Relaxed surfaces of O3Bi3SINaCl (P21/m)

Miller indices refer to the conventional cell with roughly a = 3.9 Å, b = 3.9 Å, c = 27.2 Å, beta = 92.3°. A slab's termination, or an adsorbate's site, needn't be the most stable one. Unless it was free, the lattice is the bulk crystal's, which may come from another functional.

A (113) slab (24 Bi, 8 Cl, 8 I, 8 Na, 24 O and 8 S atoms), relaxed in r2SCAN+rVV10 with the first 34 atoms held:
80
Lattice="5.5208 0 0 1.8375 28.7975 0 0 0 26.8358" pbc="T T F"
Bi 5.546 2.476 11.26
S 2.505 4.176 11.534
Cl 5.03 13.883 11.646
Bi 5.028 22.3 11.57
Na 2.27 14.043 11.699
Bi 4.963 5.89 11.79
O 1.336 0.892 12.099
O 4.126 0.854 12.118
Bi 2.337 24.654 12.427
Na 5.03 16.5 12.518
Bi 2.272 8.243 12.647
Cl 2.27 16.66 12.572
S 4.795 26.368 12.683
Bi 7.275 28.067 12.957
I 5.044 10.016 13.25
O 6.415 23.042 13.264
O 3.639 23.067 13.256
O 0.93 6.604 13.579
O 3.675 6.628 13.572
I 5.045 19.654 13.585
Bi 2.815 1.603 13.879
S 5.294 3.303 14.153
Bi 2.297 21.427 14.189
Cl 2.299 13.01 14.264
Na 5.06 13.17 14.318
Bi 2.232 5.017 14.409
O 4.125 0.019 14.718
O 3.233 28.779 14.737
Bi 5.127 23.781 15.046
Na 2.299 15.627 15.136
Cl 5.059 15.787 15.19
Bi 5.062 7.37 15.266
S 2.064 25.495 15.302
Bi 4.544 27.195 15.576
I 4.972 11.743 7.454
Bi 2.22 10.047 7.659
O 0.891 8.471 8.347
O 3.512 8.494 8.386
Cl 2.264 14.774 9.013
Bi 2.803 3.434 9.052
S 5.177 5 9.119
Na 5.025 14.896 9.144
Bi 2.169 6.884 9.206
O 1.38 1.826 9.639
O 4.035 1.846 9.649
Bi 4.98 9.101 9.923
Cl 5.028 17.463 9.92
Na 2.268 17.381 9.973
Bi 5.102 25.532 10.217
Bi 2.666 0.26 10.424
I 2.221 11.1 10.404
S 1.978 27.087 10.352
O 3.703 23.972 10.844
O 6.359 23.972 10.817
O 3.637 7.496 10.892
O 0.899 7.554 10.884
I 2.275 20.581 10.866
O 6.452 22.175 15.944
O 0.866 5.698 15.992
O 3.731 5.698 16.018
I 2.293 9.09 15.969
O 3.669 22.117 15.952
Bi 0.065 0.613 16.411
I 2.348 18.57 16.432
S 2.591 2.583 16.483
Bi 4.988 4.138 16.619
Cl 5.061 12.207 16.916
Na 2.301 12.289 16.862
Bi 5.11 20.569 16.913
O 3.188 27.844 17.197
O 6.055 27.825 17.187
Bi 2.399 22.786 17.629
Na 5.065 14.775 17.692
S 4.913 24.671 17.716
Cl 2.305 14.897 17.822
Bi 1.766 26.237 17.784
O 6.577 21.176 18.45
O 3.678 21.199 18.489
Bi 2.349 19.624 19.177
I 5.117 17.928 19.382

A (11-2) slab (24 Bi, 8 Cl, 8 I, 8 Na, 24 O and 8 S atoms), relaxed in r2SCAN+rVV10 with the first 30 atoms held:
80
Lattice="5.5208 0 0 -0.7767 27.7199 0 0 0 25.667" pbc="T T F"
Cl -0.344 16.003 11.226
Bi 2.873 1.947 11.328
Na 2.416 15.837 11.254
O 1.002 6.699 11.405
O 3.778 6.681 11.423
O 1.069 22.423 11.542
O 3.814 22.441 11.523
Bi 4.719 27.175 11.618
Cl 2.416 13.119 11.721
Na -0.344 13.285 11.693
I 5.161 10.001 12.242
S 2.239 25.548 12.18
Bi 2.389 8.153 12.547
O 4.184 0.947 12.816
Bi -0.219 23.916 12.763
O 1.454 0.923 12.851
Bi 5.08 5.674 12.903
Bi 2.472 21.437 13.12
I -0.3 19.589 13.425
S 2.622 4.042 13.487
Cl 2.445 16.471 13.946
Bi 0.142 2.414 14.049
Na -0.316 16.305 13.974
O 1.046 7.148 14.144
O 3.792 7.166 14.125
O 1.083 22.909 14.244
O 3.859 22.891 14.262
Bi 1.988 27.643 14.339
Cl -0.315 13.586 14.441
Na 2.445 13.752 14.413
I -0.289 18.724 7.496
O 1.411 27.545 7.566
Bi 2.468 20.391 7.956
S 2.242 3.13 8.082
Bi 0.708 1.084 8.205
Bi 5.133 4.491 8.154
Cl 2.422 15.504 8.497
Na -0.339 15.384 8.599
O 0.911 6.063 8.762
O 3.797 6.065 8.793
O 1.164 21.805 8.896
O 3.79 21.824 8.877
Cl -0.343 12.704 8.977
Na 2.418 12.807 9.045
I 2.378 9.383 9.317
Bi 2.032 26.507 9.301
S -0.461 25.115 9.691
Bi 5.126 7.61 9.769
Bi 2.509 23.297 9.973
O 1.428 0.408 10.129
O 4.126 0.382 10.178
Bi 2.343 5.254 10.204
Bi -0.288 21.006 10.323
I 2.467 18.939 10.522
S 5.214 3.575 10.601
I 2.394 10.651 15.145
S -0.353 26.014 15.066
Bi 5.149 8.583 15.344
O 1.511 1.488 15.489
O 4.209 1.461 15.538
Bi 2.518 24.336 15.463
Bi 2.352 6.292 15.694
Bi -0.265 21.979 15.898
S 5.322 4.475 15.975
I 2.483 20.206 16.35
Bi 2.829 3.082 16.366
Na 2.443 16.782 16.622
Cl -0.317 16.885 16.69
O 1.071 7.766 16.79
O 3.697 7.785 16.771
O 1.064 23.525 16.873
O 3.95 23.527 16.905
Na -0.321 14.205 17.068
Cl 2.439 14.085 17.17
Bi 4.929 0.786 17.462
Bi -0.272 25.098 17.513
S 2.619 26.46 17.585
Bi 2.392 9.199 17.711
O 3.45 2.044 18.101
I 5.15 10.866 18.171

A (012) slab (18 Bi, 6 Cl, 6 I, 6 Na, 18 O and 6 S atoms), relaxed in r2SCAN+rVV10 with the first 20 atoms held:
60
Lattice="3.9244 0 0 -1.1749 28.402 0 0 0 25.3451" pbc="T T F"
Bi 0.258 6.339 11.145
Cl 2.356 14.12 11.339
Bi 2.846 0.123 11.396
O 2.351 7.535 11.485
Bi 0.431 22.309 11.648
O 1.002 1.313 11.735
O 2.382 23.501 11.987
Na 2.355 16.774 12.093
I 0.372 10.549 12.342
S 2.645 4.166 12.546
S 0.104 26.359 12.799
I 2.377 19.976 13.003
Na 0.394 13.752 13.252
O 0.367 7.024 13.358
O 2.922 0.811 13.61
Bi 2.318 8.216 13.697
Bi 1.078 2.001 13.949
O 0.399 22.991 13.86
Cl 0.394 16.405 14.006
Bi 2.492 24.186 14.2
Bi 0.206 7.052 7.593
O 2.328 8.193 7.683
Cl 2.358 15.028 7.668
Bi 2.789 0.863 7.892
O 0.999 2.108 7.994
Bi 0.406 23.75 8.033
I 0.371 11.221 8.095
O 2.346 24.738 8.324
Na 2.353 17.384 8.58
I 2.321 21.229 8.795
S 2.845 5.071 8.862
S 0.028 27.496 9.079
Na 0.395 14.385 9.355
O 0.384 7.938 9.515
Bi 2.299 9.336 9.571
O 2.943 1.798 9.818
Bi 0.946 3.034 9.955
O 0.363 24.103 10.119
Cl 0.391 17.648 10.275
Bi 2.464 25.339 10.605
Bi 0.286 5.186 14.74
Cl 2.358 12.878 15.07
O 2.386 6.422 15.226
Bi 1.804 27.492 15.391
O 0.981 0.325 15.527
Bi 0.451 21.189 15.774
O 2.366 22.587 15.83
Na 2.355 16.141 15.99
S 2.722 3.03 16.266
S -0.095 25.454 16.483
I 0.428 9.296 16.55
Na 0.396 13.142 16.765
O 0.403 5.787 17.022
Bi 2.343 6.775 17.312
I 2.378 19.304 17.25
O 2.926 0.015 17.351
Bi 1.136 1.26 17.453
Cl 0.392 15.497 17.677
O 0.421 22.333 17.662
Bi 2.544 23.474 17.752

A (111) slab (24 Bi, 8 Cl, 8 I, 8 Na, 24 O and 8 S atoms), relaxed in r2SCAN+rVV10 with the first 32 atoms held:
80
Lattice="5.5208 0 0 1.896 27.554 0 0 0 25.9712" pbc="T T F"
I 5.103 8.835 11
O 3.742 21.266 11.274
O 6.487 21.289 11.262
Cl 2.357 11.967 11.427
Na 5.118 12.134 11.449
O 3.29 27.211 11.604
O 6.081 27.178 11.63
Na 2.357 14.702 11.785
Cl 5.118 14.869 11.808
O 0.988 5.547 11.972
O 3.733 5.569 11.96
I 2.373 18.001 12.234
Bi 5.145 19.857 12.489
S 4.912 24.061 12.809
Bi 1.871 25.782 12.755
Bi 2.454 22.33 12.883
Bi 2.29 4.146 13.088
Bi 2.873 0.694 13.216
S 5.353 2.415 13.162
Bi 5.12 6.619 13.482
I 2.371 8.475 13.737
O 3.756 20.93 13.999
O 6.531 20.907 14.011
Cl 5.147 11.607 14.163
Na 2.387 11.774 14.186
O 6.08 26.852 14.341
O 3.35 26.819 14.367
Na 5.147 14.342 14.522
Cl 2.387 14.51 14.545
O 1.002 5.21 14.697
O 3.778 5.187 14.709
I 5.162 17.641 14.971
Bi 2.256 23.192 7.846
S 5.278 2.931 7.946
I 2.356 9.107 7.897
Bi 2.824 1.784 8.1
Bi 5.137 7.422 8.345
O 6.455 21.789 8.565
O 3.63 21.865 8.602
Cl 5.117 12.336 8.693
Na 2.357 12.466 8.783
O 1.414 0.095 8.923
O 4.005 0.177 8.935
Cl 2.358 15.167 9.04
Na 5.118 15.063 9.122
O 3.792 5.988 9.237
I 5.107 18.544 9.228
O 0.93 6.009 9.254
Bi 2.326 20.305 9.673
S 2.096 24.47 10.019
Bi 4.611 26.348 10.055
Bi 5.559 1.08 10.243
Bi 5.098 4.489 10.19
Bi 5.11 22.706 10.241
S 2.548 2.815 10.459
Bi 2.372 6.87 10.714
Bi 2.372 19.606 15.258
S 2.196 23.661 15.512
Bi 5.155 3.77 15.73
Bi 4.706 25.396 15.728
Bi 5.166 21.987 15.781
Bi 0.133 0.128 15.917
S 2.648 2.006 15.952
Bi 2.418 6.171 16.298
I 5.158 7.932 16.743
O 3.814 20.467 16.717
O 6.473 20.488 16.734
Na 5.146 11.413 16.849
Cl 2.386 11.31 16.932
O 6.26 26.299 17.037
O 3.33 26.381 17.048
Na 2.387 14.01 17.188
Cl 5.148 14.14 17.278
O 1.114 4.611 17.369
O 3.81 4.687 17.406
Bi 5.128 19.054 17.626
Bi 1.92 24.692 17.871
S 4.986 23.545 18.025
Bi 2.488 3.285 18.125
I 2.388 17.369 18.074

A (113) slab (24 Bi, 8 Cl, 8 I, 8 Na, 24 O and 8 S atoms), relaxed in r2SCAN+rVV10 with the first 28 atoms held:
80
Lattice="5.5208 0 0 1.8375 28.7975 0 0 0 25.2752" pbc="T T F"
Bi 4.544 27.195 10.868
I 2.313 9.144 11.161
O 3.683 22.169 11.174
O 6.429 22.194 11.167
O 3.719 5.731 11.49
O 0.944 5.755 11.482
I 2.314 18.781 11.496
Bi 0.083 0.73 11.789
S 2.563 2.43 12.063
Bi 5.086 20.555 12.099
Cl 5.089 12.137 12.175
Na 2.329 12.297 12.228
Bi 5.021 4.144 12.319
O 3.232 27.943 12.628
O 6.022 27.906 12.647
Na 5.088 14.754 13.047
Bi 2.395 22.908 12.956
Cl 2.328 14.914 13.1
Bi 2.331 6.497 13.176
S 4.854 24.622 13.212
Bi 1.813 26.322 13.486
I 5.103 8.271 13.779
O 3.698 21.321 13.785
O 6.473 21.296 13.793
O 0.988 4.858 14.108
O 3.733 4.883 14.101
I 5.104 17.908 14.114
Bi 4.711 28.655 14.408
O 3.453 0.772 7.515
Cl 2.316 16.707 7.887
Na 5.077 16.83 8.069
Bi 2.223 24.727 8.073
S 5.135 26.239 8.071
Bi 6.732 28.26 8.097
I 5.056 9.949 8.162
Bi 2.301 8.244 8.3
O 6.464 23.136 8.606
I 5.052 19.861 8.696
O 3.584 23.165 8.653
O 0.973 6.666 8.932
O 3.593 6.679 8.964
Bi 2.753 1.716 9.309
Bi 2.286 21.519 9.439
Cl 2.321 12.816 9.545
S 5.188 3.249 9.622
Na 5.082 12.984 9.665
Bi 2.243 5.053 9.808
O 4.151 0.084 10.047
O 1.426 0.022 10.075
Bi 5.046 23.724 10.21
Na 2.32 15.488 10.281
Bi 5.056 7.321 10.484
Cl 5.081 15.617 10.461
S 2.2 25.559 10.51
S 5.217 1.493 14.765
Cl 2.336 11.435 14.814
Bi 2.361 19.73 14.791
Na 5.097 11.564 14.994
Bi 2.371 3.328 15.065
O 3.265 26.968 15.228
O 5.991 27.03 15.2
Bi 5.174 21.998 15.467
Na 2.335 14.068 15.61
Cl 5.096 14.236 15.731
S 2.229 23.803 15.653
Bi 5.13 5.533 15.836
Bi 4.664 25.335 15.966
O 3.823 20.373 16.311
O 6.443 20.386 16.343
O 3.833 3.887 16.622
I 2.365 7.191 16.579
O 0.952 3.915 16.67
Bi 5.116 18.808 16.975
I 2.361 17.103 17.113
S 2.281 0.812 17.205
Bi 5.194 2.325 17.202
Na 2.339 10.221 17.207
Bi 2.522 27.59 17.178
Cl 5.101 10.345 17.388
O 3.964 26.279 17.76

A (10-1) slab (18 Bi, 6 Cl, 6 I, 6 Na, 18 O and 6 S atoms), relaxed in r2SCAN+rVV10 with the first 20 atoms held:
60
Lattice="3.8831 0 0 0 27.4576 0 0 0 26.1143" pbc="T T F"
Bi 2.912 4.268 11.315
O 0.971 5.537 11.333
I 2.912 8.634 11.639
Na 2.912 11.949 11.951
Bi 0.971 25.711 12.052
O 2.912 26.979 12.104
Cl 2.912 14.694 12.227
S 0.971 2.416 12.673
Bi 2.912 19.706 12.694
O 0.971 20.957 12.853
O 2.912 5.322 13.262
Bi 0.971 6.572 13.42
S 2.912 23.863 13.441
Cl 0.971 11.585 13.887
O 0.971 26.757 14.011
Bi 2.912 0.568 14.062
Na 0.971 14.329 14.163
I 0.971 17.644 14.475
O 2.912 20.742 14.782
Bi 0.971 22.011 14.8
O 0.971 5.675 7.439
I 2.912 8.776 7.446
Bi 2.912 4.496 7.544
O 2.912 27.219 8.217
Na 2.912 12.111 8.306
Cl 2.912 14.719 8.341
Bi 0.971 25.987 8.302
S 0.971 2.8 8.884
Bi 2.912 20.339 8.87
O 0.971 21.475 8.959
Bi 0.971 6.979 9.201
O 2.912 5.629 9.332
S 2.912 24.309 9.604
Bi 2.912 0.944 10.039
Cl 0.971 11.758 10.045
I 0.971 18.126 10.105
O 0.971 27.09 10.101
Na 0.971 14.6 10.171
O 2.912 21.164 10.82
Bi 0.971 22.503 10.927
Bi 2.912 3.776 15.188
O 0.971 5.114 15.294
Na 2.912 11.679 15.944
I 2.912 8.152 16.01
O 2.912 26.647 16.013
Cl 2.912 14.521 16.069
Bi 0.971 25.334 16.075
S 0.971 1.969 16.51
O 0.971 20.649 16.782
Bi 2.912 19.3 16.913
O 2.912 4.804 17.155
Bi 0.971 5.94 17.244
S 2.912 23.479 17.23
Bi 2.912 0.292 17.812
Cl 0.971 11.559 17.773
Na 0.971 14.168 17.808
O 0.971 26.518 17.897
Bi 0.971 21.783 18.57
I 0.971 17.502 18.668
O 2.912 20.604 18.675
